Relaxed structures from a DFT study of Ta on Hf's site in HfO2 (Pca21)

They can include metastable forms and reference structures, such as a clean host or a free molecule. Learned potentials proposed many of the starting structures, and made any amorphous part.

A periodic cell (Hf47O96Ta, charge +1), relaxed in HSE06:
144
Lattice="-5.245 -10.0681 5.0615 -5.245 5.0341 -10.1229 5.245 -5.0341 -10.1229" pbc="T T T"
Hf -0.16 -1.177 -17.708
O -1.41 0.184 -16.469
O -1.408 -4.844 -16.447
O -0.704 -2.171 -15.912
Hf -2.449 -6.201 -15.172
Hf 0.169 -3.857 -15.178
Hf -2.453 -1.176 -15.185
O -3.839 -5.229 -13.911
O -1.218 -4.854 -13.922
O -3.838 -0.191 -13.92
O -1.214 0.185 -13.928
O -4.574 -7.92 -13.462
O -1.926 -7.206 -13.371
O -4.539 -2.864 -13.377
O 0.714 -2.859 -13.372
O -1.912 -2.176 -13.379
Hf -2.78 -8.897 -12.654
Hf 2.451 -3.853 -12.65
Hf -2.794 1.172 -12.657
Hf -5.417 -6.207 -12.647
Hf -0.168 -6.207 -12.647
Hf -2.794 -3.856 -12.645
Hf -0.173 -1.174 -12.648
O -4.026 -10.253 -11.398
O -1.412 -9.879 -11.385
O -4.034 -5.218 -11.386
O 1.23 -5.222 -11.388
O -1.404 -4.845 -11.387
O 3.873 -4.799 -11.357
O -4.03 -0.18 -11.387
O -1.412 0.191 -11.388
O -3.347 -7.878 -10.885
O -5.956 -7.215 -10.853
O -3.342 2.199 -10.866
O -0.708 -7.205 -10.846
O -3.33 -2.858 -10.844
O 1.927 -2.858 -10.841
O -5.954 -2.169 -10.836
O -0.704 -2.172 -10.841
Hf -2.45 -11.245 -10.114
Hf -5.072 -8.894 -10.119
Hf 0.171 -8.884 -10.119
Hf -2.454 -6.207 -10.12
Hf 2.796 -6.207 -10.123
Hf -5.073 -3.856 -10.116
Hf 0.173 -3.858 -10.115
Hf -2.452 -1.175 -10.116
Hf -5.075 1.177 -10.123
O -3.83 -10.253 -8.858
O -1.206 -9.879 -8.854
O -3.835 -5.221 -8.855
O 1.436 -5.206 -8.855
O -1.206 -4.851 -8.856
O -6.462 -4.841 -8.853
O 4.103 -4.806 -8.899
O -3.84 -0.181 -8.858
O -6.463 0.197 -8.855
O -1.216 0.189 -8.851
O -1.903 -12.237 -8.294
O -4.529 -7.897 -8.318
O 0.715 -7.892 -8.314
O -7.155 -7.212 -8.319
O -1.915 -7.217 -8.322
O 3.331 -7.178 -8.311
O -4.543 -2.86 -8.309
O 0.702 -2.855 -8.311
O -7.173 -2.165 -8.3
O -1.921 -2.171 -8.307
O -4.529 2.184 -8.323
Hf -0.154 -11.231 -7.609
Hf -2.788 -8.899 -7.579
Hf 2.458 -8.883 -7.587
Hf -5.415 -6.213 -7.589
Hf -0.172 -6.212 -7.586
Hf -8.031 -3.854 -7.59
Hf -2.796 -3.858 -7.583
Hf 2.443 -3.842 -7.571
Hf -5.418 -1.172 -7.588
Hf -0.179 -1.175 -7.576
Hf -2.793 1.17 -7.583
O -4.035 -10.259 -6.321
O 1.217 -10.278 -6.319
O -1.403 -9.946 -6.319
O -9.344 -5.158 -6.289
O -4.042 -5.222 -6.322
O 1.207 -5.225 -6.324
O -6.681 -4.864 -6.323
O -1.416 -4.856 -6.324
O -4.036 -0.188 -6.325
O -1.412 0.19 -6.316
O -3.324 -7.907 -5.778
O 1.917 -7.904 -5.781
O -5.947 -7.21 -5.777
O -0.716 -7.228 -5.794
O -3.337 -2.861 -5.776
O 1.909 -2.862 -5.779
O -5.979 -2.188 -5.79
O -0.715 -2.175 -5.775
O -3.328 2.174 -5.779
O -0.661 -12.339 -5.729
O -8.61 -2.903 -5.722
Ta 0.18 -13.929 -5.067
Hf -5.077 -8.897 -5.054
Hf 0.173 -8.898 -5.051
Hf -2.456 -6.214 -5.053
Hf -5.077 -3.86 -5.053
Hf 0.162 -3.866 -5.056
Hf -2.459 -1.175 -5.054
Hf -2.476 -11.244 -5.032
Hf -7.682 -6.226 -5.042
O -3.835 -10.257 -3.79
O -1.211 -9.887 -3.792
O -9.087 -5.191 -3.825
O -3.837 -5.225 -3.791
O -6.455 -4.849 -3.788
O -1.217 -4.848 -3.793
O -3.84 -0.184 -3.795
O -1.216 0.186 -3.783
O -4.542 -2.861 -3.251
O 0.703 -2.862 -3.256
O -1.926 -12.229 -3.233
O -4.54 -7.899 -3.244
O -7.162 -7.202 -3.246
O -1.915 -7.208 -3.247
O -1.921 -2.163 -3.237
Hf -2.793 -8.889 -2.516
Hf -5.407 -6.21 -2.518
Hf -0.169 -6.209 -2.523
Hf -2.794 -3.861 -2.525
Hf -0.178 -1.187 -2.531
O -4.033 -10.256 -1.25
O -1.405 -9.885 -1.265
O -4.029 -5.216 -1.259
O -1.407 -4.842 -1.263
O -3.328 -7.897 -0.711
O -5.946 -7.204 -0.708
O -3.326 -2.855 -0.716
O -0.711 -2.164 -0.724
Hf -2.452 -11.244 0.007
Hf -5.076 -8.893 0.015
Hf -2.452 -6.205 0.004
O -3.83 -10.263 1.294
O -3.841 -5.223 1.274
O -4.533 -7.896 1.822

A periodic cell (Hf47O96Ta, net moment 1 μB), relaxed in HSE06:
144
Lattice="-5.245 -10.0681 5.0615 -5.245 5.0341 -10.1229 5.245 -5.0341 -10.1229" pbc="T T T"
Hf -0.176 -1.165 -17.721
O -1.41 0.187 -16.452
O -1.411 -4.848 -16.445
O -0.706 -2.17 -15.911
Hf -2.455 -6.211 -15.173
Hf 0.168 -3.856 -15.179
Hf -2.453 -1.176 -15.181
O -3.835 -5.221 -13.914
O -1.216 -4.85 -13.919
O -3.837 -0.188 -13.916
O -1.214 0.186 -13.921
O -4.545 -7.898 -13.403
O -1.919 -7.201 -13.363
O -4.54 -2.862 -13.371
O 0.704 -2.861 -13.373
O -1.917 -2.174 -13.375
Hf -2.792 -8.891 -12.653
Hf -5.415 -6.213 -12.648
Hf -0.167 -6.207 -12.647
Hf -2.794 -3.858 -12.646
Hf 2.457 -3.856 -12.648
Hf -0.171 -1.175 -12.648
Hf -2.794 1.175 -12.649
O -4.029 -10.257 -11.397
O -1.409 -9.875 -11.387
O -4.031 -5.221 -11.386
O 1.222 -5.223 -11.387
O -1.406 -4.845 -11.386
O 3.852 -4.822 -11.384
O -4.033 -0.188 -11.386
O -1.409 0.187 -11.388
O -3.335 -7.891 -10.856
O -5.95 -7.206 -10.838
O -0.705 -7.203 -10.837
O -3.33 -2.862 -10.84
O 1.906 -2.863 -10.84
O -5.952 -2.17 -10.834
O -0.71 -2.171 -10.841
O -3.325 2.167 -10.839
Hf -2.451 -11.242 -10.122
Hf -5.074 -8.896 -10.12
Hf 0.172 -8.89 -10.112
Hf -2.452 -6.209 -10.119
Hf 2.804 -6.194 -10.123
Hf -5.077 -3.86 -10.117
Hf 0.169 -3.86 -10.118
Hf -2.454 -1.173 -10.117
Hf -5.076 1.176 -10.117
O -3.834 -10.255 -8.862
O -1.211 -9.885 -8.852
O -3.838 -5.222 -8.855
O 1.409 -5.221 -8.856
O -6.463 -4.846 -8.855
O -1.217 -4.847 -8.854
O 4.029 -4.809 -8.866
O -3.839 -0.186 -8.854
O -6.459 0.19 -8.852
O -1.216 0.19 -8.857
O -1.917 -12.242 -8.318
O -4.535 -7.899 -8.313
O 0.706 -7.897 -8.303
O -7.161 -7.206 -8.308
O -1.917 -7.21 -8.313
O 3.328 -7.194 -8.314
O -4.542 -2.864 -8.307
O 0.702 -2.862 -8.31
O -7.167 -2.17 -8.297
O -1.92 -2.17 -8.309
O -4.54 2.179 -8.313
Hf -0.175 -11.256 -7.58
Hf -2.79 -8.899 -7.585
Hf 2.454 -8.891 -7.587
Hf -5.413 -6.209 -7.589
Hf -0.171 -6.208 -7.586
Hf -8.046 -3.866 -7.582
Hf -2.793 -3.859 -7.586
Hf 2.449 -3.856 -7.585
Hf -5.419 -1.176 -7.584
Hf -0.173 -1.174 -7.587
Hf -2.796 1.178 -7.587
O -4.03 -10.258 -6.329
O 1.216 -10.275 -6.319
O -1.404 -9.899 -6.32
O -9.254 -5.227 -6.318
O -4.027 -5.225 -6.324
O 1.213 -5.223 -6.323
O -6.643 -4.848 -6.328
O -1.408 -4.847 -6.323
O -4.034 -0.187 -6.324
O -1.411 0.189 -6.326
O -0.725 -12.29 -5.774
O -3.325 -7.9 -5.779
O 1.917 -7.902 -5.778
O -5.948 -7.208 -5.781
O -0.707 -7.212 -5.781
O -3.331 -2.861 -5.778
O 1.916 -2.864 -5.773
O -5.96 -2.175 -5.775
O -0.707 -2.172 -5.779
O -3.329 2.172 -5.779
O -8.579 -2.903 -5.745
Hf -5.073 -8.898 -5.058
Hf 0.171 -8.897 -5.055
Hf -7.69 -6.213 -5.062
Hf -2.452 -6.21 -5.054
Hf -5.073 -3.861 -5.057
Hf 0.169 -3.858 -5.053
Hf -2.452 -1.173 -5.054
Ta 0.197 -13.938 -5.049
Hf -2.447 -11.257 -5.049
O -3.839 -10.257 -3.797
O -1.211 -9.882 -3.791
O -9.096 -5.207 -3.816
O -3.837 -5.221 -3.792
O -6.464 -4.844 -3.795
O -1.215 -4.846 -3.791
O -3.836 -0.185 -3.794
O -1.213 0.188 -3.794
O -4.541 -7.896 -3.251
O -1.927 -12.226 -3.23
O -7.168 -7.198 -3.246
O -1.917 -7.207 -3.248
O -4.541 -2.862 -3.248
O 0.704 -2.86 -3.245
O -1.917 -2.166 -3.243
Hf -2.793 -8.896 -2.527
Hf -5.414 -6.207 -2.525
Hf -0.173 -6.209 -2.522
Hf -2.793 -3.855 -2.519
Hf -0.168 -1.168 -2.518
O -4.031 -10.257 -1.263
O -1.408 -9.878 -1.262
O -4.033 -5.219 -1.26
O -1.411 -4.847 -1.259
O -3.328 -7.896 -0.723
O -5.951 -7.205 -0.724
O -3.327 -2.856 -0.713
O -0.706 -2.171 -0.722
Hf -2.452 -11.242 0.005
Hf -5.075 -8.892 0.003
Hf -2.457 -6.211 0.012
O -3.839 -10.257 1.27
O -3.836 -5.218 1.272
O -4.531 -7.885 1.795

A periodic cell (Hf47O96Ta, charge -1, net moment 2 μB), relaxed in HSE06:
144
Lattice="-5.245 -10.0681 5.0615 -5.245 5.0341 -10.1229 5.245 -5.0341 -10.1229" pbc="T T T"
Hf -0.18 -1.157 -17.725
O -1.409 -4.845 -16.448
O -1.408 0.191 -16.437
O -0.706 -2.169 -15.896
Hf -2.46 -6.21 -15.183
Hf 0.171 -3.856 -15.179
Hf -2.448 -1.172 -15.174
O -3.836 -5.22 -13.917
O -1.212 -4.841 -13.913
O -3.835 -0.185 -13.912
O -1.211 0.188 -13.91
O -4.521 -7.894 -13.38
O -1.914 -7.21 -13.376
O -4.538 -2.86 -13.368
O 0.703 -2.863 -13.37
O -1.919 -2.169 -13.364
Hf -2.808 -8.9 -12.657
Hf -5.414 -6.22 -12.652
Hf -0.173 -6.211 -12.65
Hf -2.795 -3.861 -12.648
Hf 2.461 -3.865 -12.644
Hf -0.167 -1.176 -12.646
Hf -2.797 1.18 -12.637
O -4.035 -10.256 -11.372
O -1.411 -9.876 -11.385
O -4.033 -5.223 -11.387
O 1.208 -5.223 -11.387
O 3.828 -4.872 -11.403
O -1.412 -4.849 -11.385
O -4.033 -0.196 -11.383
O -1.406 0.184 -11.386
O -3.329 -7.897 -10.841
O -5.946 -7.202 -10.832
O -0.706 -7.205 -10.836
O -3.326 -2.867 -10.836
O 1.909 -2.871 -10.837
O -5.947 -2.175 -10.844
O -0.707 -2.173 -10.839
O -3.312 2.142 -10.811
Hf -2.449 -11.241 -10.116
Hf -5.075 -8.894 -10.112
Hf 0.172 -8.897 -10.109
Hf -2.454 -6.213 -10.118
Hf 2.806 -6.195 -10.116
Hf -5.081 -3.863 -10.117
Hf 0.168 -3.864 -10.12
Hf -2.453 -1.175 -10.118
Hf -5.075 1.173 -10.109
O -3.834 -10.255 -8.851
O -3.838 -5.225 -8.856
O 1.386 -5.233 -8.857
O -6.46 -4.854 -8.858
O -1.223 -4.844 -8.855
O -3.834 -0.199 -8.851
O -6.455 0.181 -8.854
O -1.215 0.187 -8.86
O -1.209 -9.889 -8.846
O 3.974 -4.827 -8.835
O -1.921 -12.246 -8.315
O -4.539 -7.895 -8.306
O 0.702 -7.894 -8.302
O -7.165 -7.204 -8.302
O -1.917 -7.205 -8.308
O 3.331 -7.211 -8.316
O -4.536 -2.867 -8.307
O 0.704 -2.865 -8.312
O -7.144 -2.183 -8.322
O -1.915 -2.172 -8.31
O -4.555 2.152 -8.291
Hf -0.173 -11.271 -7.553
Hf -2.789 -8.897 -7.583
Hf 2.453 -8.891 -7.586
Hf -5.417 -6.203 -7.586
Hf -0.17 -6.204 -7.587
Hf -8.068 -3.851 -7.569
Hf -2.792 -3.86 -7.589
Hf 2.452 -3.866 -7.593
Hf -5.415 -1.178 -7.585
Hf -0.167 -1.173 -7.594
Hf -2.799 1.179 -7.587
O -4.029 -10.256 -6.327
O 1.211 -10.234 -6.327
O -1.41 -9.861 -6.316
O -9.202 -5.296 -6.322
O -4.022 -5.223 -6.325
O 1.215 -5.218 -6.322
O -6.629 -4.828 -6.326
O -1.405 -4.84 -6.323
O -4.029 -0.188 -6.321
O -1.407 0.186 -6.333
O -0.725 -12.22 -5.78
O -3.328 -7.892 -5.778
O 1.918 -7.888 -5.774
O -5.951 -7.204 -5.781
O -0.703 -7.197 -5.775
O -3.324 -2.862 -5.78
O 1.921 -2.863 -5.764
O -8.562 -2.82 -5.838
O -5.938 -2.161 -5.771
O -0.701 -2.169 -5.783
O -3.325 2.169 -5.773
Hf -2.43 -11.264 -5.056
Hf -5.072 -8.895 -5.058
Hf 0.168 -8.89 -5.057
Hf -7.697 -6.199 -5.059
Hf -2.45 -6.204 -5.055
Hf -5.074 -3.857 -5.06
Hf -2.447 -1.173 -5.055
Ta 0.215 -13.963 -5.038
Hf 0.176 -3.85 -5.047
O -3.841 -10.255 -3.798
O -1.208 -9.879 -3.789
O -9.102 -5.286 -3.751
O -3.837 -5.218 -3.793
O -6.469 -4.845 -3.798
O -1.213 -4.846 -3.792
O -3.834 -0.19 -3.792
O -1.212 0.196 -3.803
O -4.538 -7.893 -3.255
O -1.915 -7.208 -3.255
O -1.911 -2.175 -3.256
O -1.929 -12.222 -3.221
O -7.159 -7.21 -3.241
O -4.54 -2.863 -3.246
O 0.705 -2.859 -3.234
Hf -2.79 -8.9 -2.536
Hf -5.42 -6.208 -2.526
Hf -0.173 -6.209 -2.523
Hf -2.792 -3.852 -2.517
Hf -0.167 -1.152 -2.506
O -4.026 -10.26 -1.27
O -1.408 -9.878 -1.263
O -4.038 -5.221 -1.262
O -1.416 -4.856 -1.26
O -3.325 -7.895 -0.744
O -5.955 -7.206 -0.731
O -3.331 -2.858 -0.717
O -0.707 -2.189 -0.72
Hf -2.452 -11.238 0.009
Hf -5.072 -8.891 -0.01
Hf -2.458 -6.217 0.014
O -3.851 -10.248 1.262
O -3.822 -5.207 1.267
O -4.52 -7.859 1.743

A periodic cell (Hf47O96Ta, charge +1), relaxed in DD-r2SCAN (21.2% exact exchange):
144
Lattice="-5.2256 -10.0338 5.043 -5.2256 5.0169 -10.086 5.2256 -5.0169 -10.086" pbc="T T T"
Hf -0.159 -1.171 -17.644
O -1.395 -4.822 -16.388
O -1.396 0.19 -16.409
O -0.694 -2.155 -15.843
Hf -2.44 -6.177 -15.118
Hf 0.168 -3.846 -15.124
Hf -2.444 -1.17 -15.13
O -3.832 -5.216 -13.863
O -1.221 -4.831 -13.873
O -3.831 -0.196 -13.87
O -1.217 0.19 -13.878
O -4.561 -7.899 -13.401
O -1.924 -7.173 -13.311
O -4.528 -2.861 -13.317
O 0.705 -2.856 -13.311
O -1.911 -2.16 -13.319
Hf -2.769 -8.867 -12.609
Hf -5.395 -6.183 -12.602
Hf -0.166 -6.183 -12.602
Hf -2.782 -3.845 -12.6
Hf 2.443 -3.841 -12.605
Hf -0.171 -1.167 -12.603
Hf -2.782 1.166 -12.612
O -4.003 -10.223 -11.358
O -1.398 -9.838 -11.345
O -4.01 -5.206 -11.346
O 1.234 -5.21 -11.348
O -1.39 -4.822 -11.347
O 3.869 -4.775 -11.316
O -4.007 -0.185 -11.347
O -1.398 0.197 -11.348
O -3.328 -7.858 -10.833
O -5.927 -7.182 -10.802
O -0.698 -7.172 -10.795
O -3.311 -2.855 -10.793
O 1.927 -2.856 -10.79
O -5.925 -2.153 -10.785
O -0.694 -2.156 -10.79
O -3.323 2.185 -10.816
Hf -2.441 -11.204 -10.079
Hf -5.054 -8.865 -10.083
Hf 0.169 -8.856 -10.083
Hf -2.445 -6.184 -10.085
Hf 2.785 -6.184 -10.087
Hf -5.055 -3.845 -10.08
Hf 0.172 -3.846 -10.079
Hf -2.443 -1.168 -10.08
Hf -5.057 1.171 -10.087
O 4.077 -4.783 -8.866
O -3.823 -10.224 -8.827
O -1.209 -9.839 -8.823
O -3.828 -5.208 -8.824
O 1.422 -5.195 -8.824
O -6.445 -4.818 -8.822
O -1.21 -4.827 -8.826
O -3.833 -0.186 -8.827
O -6.446 0.202 -8.824
O -1.218 0.195 -8.82
O -1.902 -12.187 -8.253
O -4.519 -7.877 -8.276
O 0.706 -7.873 -8.272
O -7.134 -7.179 -8.277
O -1.914 -7.184 -8.281
O 3.312 -7.146 -8.269
O -4.532 -2.857 -8.268
O 0.694 -2.853 -8.269
O -1.919 -2.155 -8.265
O -7.153 -2.149 -8.258
O -4.519 2.17 -8.281
Hf -0.153 -11.191 -7.582
Hf -2.777 -8.87 -7.552
Hf 2.449 -8.855 -7.561
Hf -5.394 -6.19 -7.563
Hf -0.17 -6.188 -7.56
Hf -8 -3.843 -7.564
Hf -2.785 -3.847 -7.557
Hf -5.396 -1.165 -7.561
Hf -2.782 1.165 -7.556
Hf 2.437 -3.831 -7.546
Hf -0.176 -1.169 -7.55
O -4.011 -10.229 -6.299
O 1.221 -10.248 -6.298
O -1.39 -9.904 -6.297
O -4.018 -5.21 -6.301
O 1.212 -5.212 -6.303
O -9.299 -5.147 -6.268
O -6.648 -4.84 -6.302
O -1.402 -4.833 -6.303
O -4.013 -0.192 -6.303
O -1.399 0.196 -6.294
O -0.706 -7.194 -5.761
O -5.95 -2.173 -5.758
O -0.654 -12.288 -5.697
O -3.305 -7.887 -5.746
O 1.917 -7.885 -5.749
O -5.919 -7.177 -5.744
O -8.574 -2.899 -5.691
O -3.318 -2.858 -5.744
O 1.909 -2.86 -5.747
O -0.705 -2.159 -5.743
O -3.309 2.159 -5.746
Ta 0.179 -13.884 -5.049
Hf -2.466 -11.204 -5.016
Hf -5.058 -8.868 -5.036
Hf 0.171 -8.869 -5.034
Hf -7.656 -6.201 -5.026
Hf -2.447 -6.19 -5.036
Hf 0.162 -3.854 -5.039
Hf -5.059 -3.849 -5.036
Hf -2.45 -1.168 -5.036
O -3.828 -10.228 -3.777
O -1.214 -9.847 -3.78
O -9.062 -5.179 -3.812
O -3.831 -5.212 -3.779
O -6.439 -4.826 -3.777
O -1.22 -4.825 -3.781
O -3.833 -0.189 -3.782
O -1.219 0.192 -3.77
O -1.924 -12.18 -3.21
O -4.529 -7.879 -3.221
O -7.143 -7.168 -3.223
O -1.914 -7.176 -3.224
O -4.531 -2.858 -3.228
O 0.695 -2.86 -3.233
O -1.92 -2.147 -3.213
Hf -2.781 -8.86 -2.508
Hf -5.386 -6.186 -2.511
Hf -0.167 -6.186 -2.515
Hf -2.783 -3.85 -2.517
Hf -0.175 -1.18 -2.522
O -1.391 -9.845 -1.261
O -4.006 -5.204 -1.256
O -1.394 -4.819 -1.26
O -4.01 -10.226 -1.248
O -3.309 -7.877 -0.696
O -5.918 -7.172 -0.695
O -3.307 -2.853 -0.701
O -0.701 -2.147 -0.709
Hf -2.443 -11.203 0.006
Hf -5.057 -8.865 0.014
Hf -2.443 -6.181 0.003
O -3.823 -10.233 1.287
O -3.834 -5.21 1.266
O -4.522 -7.877 1.827

A periodic cell (Hf47O96Ta, net moment 1 μB), relaxed in DD-r2SCAN (21.2% exact exchange):
144
Lattice="-5.2256 -10.0338 5.043 -5.2256 5.0169 -10.086 5.2256 -5.0169 -10.086" pbc="T T T"
Hf -0.174 -1.16 -17.657
O -1.398 -4.825 -16.387
O -1.396 0.192 -16.394
O -0.697 -2.155 -15.842
Hf -2.446 -6.189 -15.119
Hf 0.167 -3.845 -15.125
Hf -2.444 -1.169 -15.127
O -3.829 -5.208 -13.865
O -1.219 -4.827 -13.869
O -3.831 -0.193 -13.867
O -1.217 0.192 -13.872
O -4.53 -7.874 -13.341
O -1.916 -7.169 -13.303
O -4.53 -2.859 -13.311
O 0.695 -2.859 -13.313
O -1.916 -2.158 -13.315
Hf -2.78 -8.862 -12.607
Hf -5.394 -6.188 -12.603
Hf -0.165 -6.184 -12.602
Hf -2.782 -3.846 -12.602
Hf 2.448 -3.845 -12.603
Hf -0.169 -1.169 -12.604
Hf -2.783 1.169 -12.604
O -4.007 -10.227 -11.357
O -1.395 -9.836 -11.347
O -4.009 -5.209 -11.346
O 1.224 -5.21 -11.347
O -1.394 -4.822 -11.346
O 3.842 -4.803 -11.345
O -4.01 -0.193 -11.346
O -1.395 0.193 -11.349
O -3.315 -7.872 -10.803
O -5.921 -7.174 -10.788
O -0.695 -7.17 -10.786
O -3.311 -2.859 -10.789
O 1.905 -2.861 -10.789
O -5.923 -2.155 -10.784
O -0.701 -2.156 -10.79
O -3.306 2.151 -10.787
Hf -2.442 -11.202 -10.086
Hf -5.056 -8.867 -10.084
Hf 0.171 -8.862 -10.077
Hf -2.444 -6.186 -10.083
Hf 2.791 -6.173 -10.087
Hf -5.059 -3.848 -10.081
Hf 0.167 -3.848 -10.082
Hf -2.446 -1.167 -10.082
Hf -5.058 1.17 -10.082
O -3.828 -10.226 -8.831
O -1.214 -9.846 -8.821
O -3.831 -5.21 -8.825
O 1.396 -5.209 -8.825
O -6.446 -4.823 -8.825
O -1.22 -4.824 -8.823
O 4.006 -4.791 -8.838
O -3.833 -0.191 -8.824
O -6.443 0.196 -8.822
O -1.22 0.196 -8.826
O -1.917 -12.193 -8.276
O -4.525 -7.88 -8.271
O 0.697 -7.878 -8.261
O -7.14 -7.173 -8.267
O -1.916 -7.178 -8.271
O 3.309 -7.163 -8.271
O -4.531 -2.861 -8.265
O 0.693 -2.859 -8.268
O -7.146 -2.155 -8.256
O -1.918 -2.155 -8.268
O -4.529 2.165 -8.271
Hf -0.173 -11.215 -7.555
Hf -2.779 -8.87 -7.558
Hf 2.446 -8.863 -7.56
Hf -5.392 -6.186 -7.563
Hf -0.169 -6.185 -7.56
Hf -8.015 -3.854 -7.556
Hf -2.782 -3.848 -7.559
Hf 2.441 -3.844 -7.559
Hf -5.398 -1.169 -7.557
Hf -0.172 -1.167 -7.561
Hf -2.785 1.172 -7.56
O -4.007 -10.229 -6.307
O 1.219 -10.245 -6.297
O -1.391 -9.859 -6.298
O -9.212 -5.217 -6.297
O -4.004 -5.213 -6.303
O 1.216 -5.211 -6.302
O -6.611 -4.825 -6.306
O -1.395 -4.825 -6.301
O -4.011 -0.192 -6.302
O -1.398 0.194 -6.305
O -0.718 -12.24 -5.741
O -3.306 -7.881 -5.747
O 1.916 -7.882 -5.746
O -5.919 -7.175 -5.748
O -0.698 -7.179 -5.748
O -8.539 -2.899 -5.714
O -3.311 -2.859 -5.746
O 1.916 -2.861 -5.741
O -5.93 -2.16 -5.743
O -0.698 -2.156 -5.747
O -3.31 2.157 -5.747
Ta 0.196 -13.892 -5.029
Hf -2.44 -11.216 -5.032
Hf -5.054 -8.869 -5.041
Hf 0.17 -8.869 -5.037
Hf -7.662 -6.19 -5.044
Hf -2.443 -6.187 -5.037
Hf -5.055 -3.85 -5.04
Hf 0.168 -3.847 -5.035
Hf -2.443 -1.167 -5.037
O -3.832 -10.228 -3.785
O -1.214 -9.842 -3.78
O -9.068 -5.193 -3.803
O -3.83 -5.209 -3.78
O -6.446 -4.822 -3.783
O -1.218 -4.823 -3.779
O -3.829 -0.19 -3.781
O -1.215 0.194 -3.782
O -1.925 -12.179 -3.208
O -4.53 -7.876 -3.228
O -7.147 -7.166 -3.223
O -1.916 -7.175 -3.225
O -4.529 -2.859 -3.225
O 0.696 -2.857 -3.222
O -1.916 -2.152 -3.22
Hf -2.782 -8.867 -2.519
Hf -5.393 -6.184 -2.517
Hf -0.171 -6.186 -2.514
Hf -2.782 -3.844 -2.512
Hf -0.167 -1.161 -2.509
O -4.008 -10.228 -1.26
O -1.395 -9.839 -1.259
O -4.01 -5.207 -1.257
O -1.398 -4.825 -1.257
O -3.309 -7.876 -0.71
O -5.923 -7.173 -0.71
O -3.308 -2.855 -0.699
O -0.697 -2.155 -0.707
Hf -2.443 -11.202 0.004
Hf -5.056 -8.863 0.001
Hf -2.448 -6.187 0.01
O -3.832 -10.227 1.264
O -3.829 -5.206 1.266
O -4.519 -7.865 1.798
